Relaxed structures from a DFT study of an O vacancy near the interface of amorphous Al2O3 on amorphous SiO2

They can include metastable forms and reference structures, such as a clean host or a free molecule. Learned potentials proposed many of the starting structures, and made any amorphous part.

A periodic cell (Al104O295Si70), relaxed in HSE06:
469
Lattice="11 11 0 -11 11 0 0 0 24.3453" pbc="T T T"
Al 2.347 8.434 0.046
Al 2.488 2.921 0.123
Al -5.639 12.023 0.107
Al 5.348 12.016 0.126
Al 2.37 19.45 0.051
O 2.836 6.37 0.201
Si 7.081 7.452 0.231
Al 2.487 13.917 0.157
O 2.888 17.351 0.22
Si -3.9 7.424 0.269
O 1.028 1.961 0.355
Si -2.133 5.154 0.424
O 4.144 8.737 0.365
O -6.829 8.753 0.366
O 1.022 12.977 0.371
Si -2.141 16.192 0.414
O -6.923 13.183 0.477
O 4.071 13.177 0.513
O -8.652 10.325 0.603
O 2.325 10.315 0.596
Al 5.977 15.832 0.614
Al -5.05 15.864 0.568
Al 0.817 11.24 0.745
Al -10.166 11.232 0.784
Al -0.499 2.812 0.853
Al -0.508 13.831 0.852
O -3.397 15.384 1.12
O -3.377 4.359 1.161
O -4.958 6.556 1.2
O 6.034 6.58 1.174
Al -1.177 7.768 1.24
O 8.057 8.346 1.221
O -1.546 12.526 1.193
O 9.458 12.522 1.212
Al -1.18 18.789 1.217
O -2.933 8.313 1.265
O -1.458 6.039 1.638
Al -7.195 10.059 1.608
Al 3.788 10.057 1.597
O 1.833 8.021 1.697
O -5.875 11.224 1.721
O 5.117 11.212 1.736
O -1.503 17.073 1.652
O 1.865 19.022 1.699
O 2.62 3.684 1.757
O 2.624 14.694 1.782
Al 2.364 6.348 1.937
Al 2.377 17.341 1.943
O -5.595 15.13 2.055
O 5.418 15.115 2.099
Al -6.84 13.951 2.163
Al 4.156 13.951 2.19
O -0.094 3.551 2.401
O -0.106 14.555 2.408
O -10.394 10.875 2.532
O 0.583 10.878 2.501
O -0.506 8.538 2.605
Al -2.505 12.277 2.571
Al 8.499 12.271 2.588
O -0.492 19.533 2.593
Al -3.604 9.105 2.85
Al 7.396 9.105 2.832
O -3.523 10.849 2.785
O 7.475 10.848 2.787
O 1.177 5.54 2.933
Al -5.58 6.786 2.942
Al 5.416 6.793 2.918
Al 1.231 9.212 2.876
O 1.167 16.547 2.92
Al 1.243 20.202 2.881
Al -3.885 4.117 3.015
Al -0.692 5.151 2.991
O -5.205 8.468 2.979
O 5.797 8.471 2.972
Al -3.893 15.131 2.978
Al -0.705 16.165 2.976
O -3.933 13.288 3.07
O 7.073 13.278 3.102
Al 1.512 3.694 3.183
O 3.669 6.456 3.182
O -7.942 9.898 3.182
O 3.044 9.901 3.176
Al 1.496 14.702 3.198
O 3.672 17.447 3.203
Al -5.088 11.88 3.253
Al 5.912 11.872 3.262
O -6.599 13.004 3.622
O 4.398 12.999 3.642
O -2.254 4.396 3.692
O -2.268 15.405 3.674
Al 0.309 0.89 3.943
O 1.642 2.013 3.9
O -4.647 5.616 3.941
Al 0.302 11.891 3.92
O 1.636 13.012 3.898
O -4.661 16.617 3.916
O -1.42 12.367 3.975
O 9.584 12.359 3.991
O -2.622 8.395 4.097
O 8.384 8.399 4.079
O -0.84 6.269 4.325
Al -0.816 7.998 4.338
O -0.839 17.269 4.323
Al -0.814 18.997 4.328
O 2.754 4.083 4.424
O 2.736 15.085 4.445
O 0.966 8.561 4.513
O 0.967 19.555 4.518
Al -7.146 10.303 4.689
Al 3.848 10.305 4.681
O 5.534 10.848 4.685
O -5.463 10.856 4.68
Al 3.029 5.763 4.775
Al 3.032 16.761 4.798
Al -7.86 13.354 4.986
Al 3.132 13.351 4.994
Al -1.876 5.192 5.348
Al -1.88 16.194 5.338
Al -1.6 2.37 5.434
O -0.137 3.31 5.426
O 0.235 10.904 5.45
Al -1.599 13.38 5.417
O -0.142 14.33 5.412
O -10.76 10.903 5.469
O -7.446 8.817 5.616
O 3.555 8.821 5.614
O -8.021 11.548 5.602
O 2.975 11.546 5.6
O 4.398 5.716 5.821
Al -4.782 5.942 5.773
Al -3.114 8.218 5.81
Al 7.883 8.217 5.79
O 4.405 16.708 5.836
Al -4.79 16.946 5.75
O -3.003 6.391 6.014
Al 1.87 8.341 5.964
O -3.014 17.392 5.99
Al 1.868 19.339 5.972
O -2.629 3.652 6.068
O 1.992 6.6 6.113
O -3.035 10.044 6.109
O 7.971 10.042 6.102
O -2.634 14.654 6.054
O 1.998 17.601 6.135
O -4.898 7.731 6.169
O 6.099 7.737 6.152
O -1.171 8.348 6.182
Al -4.503 11.04 6.227
Al 6.503 11.037 6.224
O -1.174 19.345 6.182
Al -1.316 10.436 6.434
Al 9.687 10.428 6.451
Al -9.412 11.159 6.597
Al 1.579 11.156 6.586
O -4.439 12.676 6.607
O 6.568 12.673 6.606
O -0.706 5.48 6.725
O -1.511 12.239 6.739
O -7.488 13.974 6.683
O 3.514 13.969 6.693
O -0.715 16.488 6.723
O 9.488 12.232 6.758
Al -6.275 8.532 6.887
Al 4.731 8.54 6.884
Al -0.032 3.925 7.035
Al -0.033 14.936 7.025
O -4.909 15.598 7.009
O 6.097 15.593 7.026
Al -3.893 14.178 7.153
Al 7.11 14.171 7.165
Al 4.333 4.553 7.265
O 1.688 9.519 7.349
O -5.409 10.003 7.259
O 5.608 10.002 7.266
Al 4.338 15.544 7.281
O -9.309 9.52 7.356
Al -1.192 6.905 7.618
Al -1.182 17.914 7.623
O 1.265 1.46 7.714
O 1.535 4.238 7.688
O 1.26 12.46 7.701
O 1.534 15.238 7.688
Al 1.834 5.949 7.824
Al 1.842 16.946 7.852
O -0.889 10.483 8.172
O 10.12 10.48 8.192
Al -0.493 1.312 8.344
Al 2.511 2.819 8.254
O 3.53 5.869 8.331
Al -0.498 12.315 8.328
Al 2.503 13.812 8.251
O 3.541 16.864 8.344
O -0.878 3.109 8.386
O -0.881 14.11 8.371
O 0.462 6.959 8.457
O -2.253 8.115 8.505
O -7.005 8.743 8.52
O 3.999 8.75 8.515
O 0.463 17.959 8.468
O -2.231 19.119 8.529
O -2.282 5.699 8.76
O -2.281 16.7 8.756
Al -8.567 9.385 9.019
Al 2.435 9.386 9.011
Al -5.299 9.598 9.002
Al 5.714 9.602 9.005
O -3.643 14.31 8.953
O 7.359 14.302 8.965
O -6.747 14.618 8.972
O 4.257 14.612 8.983
Al -2.079 9.71 9.206
Al 8.94 9.71 9.24
O -3.691 10.383 9.313
O 7.325 10.379 9.338
Al -2.021 15.05 9.346
Al -2.022 4.051 9.354
Al -3.257 6.999 9.419
Al -3.248 18 9.419
O -4.78 7.914 9.639
O 6.225 7.911 9.624
O -5.953 11.101 9.724
O 5.061 11.107 9.726
Al -5.171 14.646 9.836
Al 5.832 14.643 9.849
O 1.937 2.729 9.948
O 1.927 13.718 9.945
O -8.575 10.854 9.978
O 2.43 10.857 9.967
Al 3.714 5.329 10.122
Al 3.721 16.325 10.135
O -0.164 1.034 10.182
O 1.756 5.448 10.191
Al 0.686 6.874 10.235
O -0.169 12.024 10.164
O 1.758 16.445 10.181
Al 0.682 17.87 10.249
O 1.899 8.207 10.297
O 1.902 19.201 10.303
O -5.385 16.285 10.392
O 5.621 16.282 10.407
Al -4.339 11.631 10.512
Al 6.671 11.631 10.529
O -1.484 9.857 10.81
O 9.534 9.869 10.845
Al -9.417 12.241 10.818
Al 1.576 12.227 10.816
O -1.235 4.153 10.904
O -2.711 12.211 10.895
O 8.296 12.213 10.929
O -1.213 15.143 10.89
O -3.213 6.739 11.147
O 4.006 6.861 11.106
Al -6.979 10.818 11.118
Al 4.025 10.822 11.112
O -5.08 13.398 11.102
O 5.929 13.398 11.118
O -3.218 17.734 11.146
O 4.013 17.858 11.126
Al -5.132 6.959 11.241
Al 5.858 6.958 11.218
O -0.674 7.243 11.179
Si -1.355 11.401 11.18
Si 9.658 11.415 11.213
O -0.68 18.242 11.193
Al 1.533 3.959 11.297
Al 1.523 14.942 11.282
Si 2.937 7.973 11.608
Si 2.938 18.969 11.615
O 3.337 4.149 11.688
O 3.329 15.137 11.685
O -7.307 9.308 11.876
O 3.696 9.31 11.862
O -5.19 10.908 11.944
O 5.808 10.908 11.951
Si -1.933 7.069 12.148
O -7.915 11.969 12.077
O 3.08 11.96 12.076
O 0.95 2.366 12.197
O 0.937 13.335 12.2
O -3.392 14.957 12.23
Si -1.944 18.054 12.157
O -3.406 3.97 12.272
Si -1.827 4.284 12.404
Si -1.812 15.266 12.389
O 0.932 4.946 12.643
Si -4.553 13.945 12.596
Si 6.442 13.941 12.617
O 0.918 15.931 12.616
O -0.831 11.595 12.692
O 10.196 11.626 12.721
O 2.011 7.37 12.762
O -4.963 7.732 12.819
O 6.009 7.742 12.785
O 2.001 18.356 12.756
O -1.732 16.727 13.048
O -1.729 5.749 13.052
O -2.4 8.247 13.143
O -2.427 19.215 13.166
Si -0.202 2.01 13.321
Si 3.727 4.026 13.281
Si -0.225 12.963 13.314
O 5.312 14.84 13.343
O -5.67 14.854 13.33
Si 3.711 15.009 13.28
O -1.256 3.196 13.419
O -1.257 14.171 13.407
Si -4.899 11.231 13.502
Si 6.092 11.224 13.512
O -4.132 12.674 13.504
O 6.861 12.666 13.523
Si 1.679 5.989 13.583
Si 1.663 16.969 13.562
Si -7.747 12.105 13.708
Si 3.24 12.091 13.708
Si -3.89 8.398 13.813
Si 7.07 8.38 13.805
O 3.114 5.316 14.045
O -7.868 13.69 14.004
O 3.11 13.676 14
O 3.093 16.301 14.038
O -4.105 10 14.123
O 6.882 9.985 14.128
O -6.335 11.498 14.19
O 4.654 11.49 14.194
O -8.849 11.211 14.461
O 2.139 11.196 14.46
O 0.766 6.453 14.813
O 0.724 17.413 14.773
O 0.186 1.752 14.859
O 0.11 12.652 14.853
O -3.892 7.73 15.286
O 6.996 7.679 15.26
Si -9.925 11.63 15.594
Si 1.094 11.635 15.621
O 0.233 21.376 16.109
Si 0.045 17.527 16.21
Si 0.111 6.513 16.268
O 0.384 10.383 16.314
O -1.091 5.438 16.44
O -1.111 16.419 16.448
O -0.621 18.986 16.438
O -0.422 7.993 16.655
O 1.889 12.445 16.74
O -9.158 12.267 16.84
Si -3.978 7.826 16.888
Si 6.884 7.784 16.86
Si -0.266 20.338 17.24
O 1.254 6.19 17.338
O 5.412 7.316 17.332
O -5.47 7.397 17.338
O 7.172 9.351 17.292
O 1.214 17.331 17.294
O -3.554 9.347 17.361
O -3.132 6.622 17.548
Si 0.028 9.312 17.494
O -3.196 17.622 17.517
O 8.204 12.125 17.575
O 1.8 3.684 17.74
Si -2.059 5.452 17.745
O -2.54 12.072 17.667
O 1.821 14.812 17.702
Si -2.099 16.464 17.736
O 3.093 8.232 17.839
O -2.695 3.942 17.925
O -2.671 14.928 17.911
O -7.686 8.388 17.953
O 9.506 9.945 18.071
Si 8.017 10.533 18.062
Si 1.938 13.271 18.098
Si 1.941 2.151 18.162
Si -2.729 10.497 18.199
Si 1.954 5.166 18.335
Si 4.184 7.128 18.325
Si -6.681 7.175 18.342
Si 1.944 16.305 18.279
O 3.5 16.764 18.298
O 3.501 5.644 18.369
O -1.231 9.889 18.352
O 0.806 20.017 18.384
Si -2.824 13.441 18.566
Si 8.075 13.454 18.562
Si 2.036 8.99 18.812
O 3.356 12.981 18.82
O -7.613 12.931 18.851
O -1.165 6.004 18.988
Si -8.738 8.992 19.008
O -1.235 17.025 18.995
O 2.595 10.484 19.071
O -4.347 13.178 19.095
O 0.802 12.744 19.155
O 6.582 13.235 19.195
O 0.836 1.659 19.259
O -8.337 10.482 19.387
O 7.323 10.715 19.522
O -3.551 10.714 19.598
O 1.165 16.282 19.709
O -1.884 2.35 19.823
O 1.178 5.18 19.768
Si 3.345 11.699 19.811
O -6.22 7.294 19.907
O 4.596 7.401 19.879
O -1.859 13.415 19.882
Si -7.569 11.757 19.964
O 4.852 11.311 20.106
Si -4.55 11.906 20.096
Si 6.349 11.888 20.094
O -6.053 11.35 20.182
Si -0.281 5.672 20.304
O 2.172 8.182 20.25
Si -0.294 16.732 20.281
O 2.353 19.052 20.326
Si 0.842 12.376 20.752
Si 0.898 1.363 20.866
O -1.245 4.63 21.053
Si -7.32 7.512 21.083
Si 3.489 7.621 21.051
O 2.413 12.091 21.103
O -1.201 15.679 21.098
Si -1.388 3.062 21.203
O -0.076 11.139 21.216
O -8.501 12.254 21.229
Si -1.313 14.109 21.248
O -0.021 6.771 21.425
O -10.89 11.064 21.387
O -0.015 17.843 21.383
O 0.104 2.558 21.603
O 6.615 12.256 21.617
O -4.305 12.42 21.582
O 0.204 13.616 21.559
O 3.265 6.269 21.912
O 3.391 17.19 21.942
O -6.739 8.644 22.078
O 4.146 8.704 22.064
O -1.052 8.969 22.052
O -1.082 19.97 22.133
O -2.452 2.8 22.382
Si -0.903 10.508 22.477
O -2.294 13.754 22.474
Si -0.005 7.862 22.601
Si 10.138 10.495 22.569
Si 0.001 18.862 22.617
O -2.367 11.15 22.693
O 8.713 11.231 22.69
Si -3.253 12.49 22.788
Si 7.705 12.479 22.771
O 1.504 8.345 22.911
O 1.506 19.355 22.934
O 2.47 4.099 23.247
Si 3.378 5.418 23.284
Si 4.977 9.173 23.335
O -5.867 10.74 23.348
O 2.485 15.08 23.27
Si 3.429 16.37 23.329
Si -5.961 9.171 23.355
O 5.076 10.741 23.375
O -4.56 8.369 23.527
O 6.384 8.368 23.481
O 4.919 4.987 23.577
O 4.956 15.906 23.623
O -3.028 6.236 23.9
O -0.164 10.552 23.892
O -3.036 17.266 23.873
O -0.21 21.469 24.031
O -0.553 7.413 24.051
O -4.107 12.727 24.134
O 6.883 12.706 24.138
O -0.531 18.348 24.054
O -1.045 4.159 24.224
O -1.028 15.206 24.25
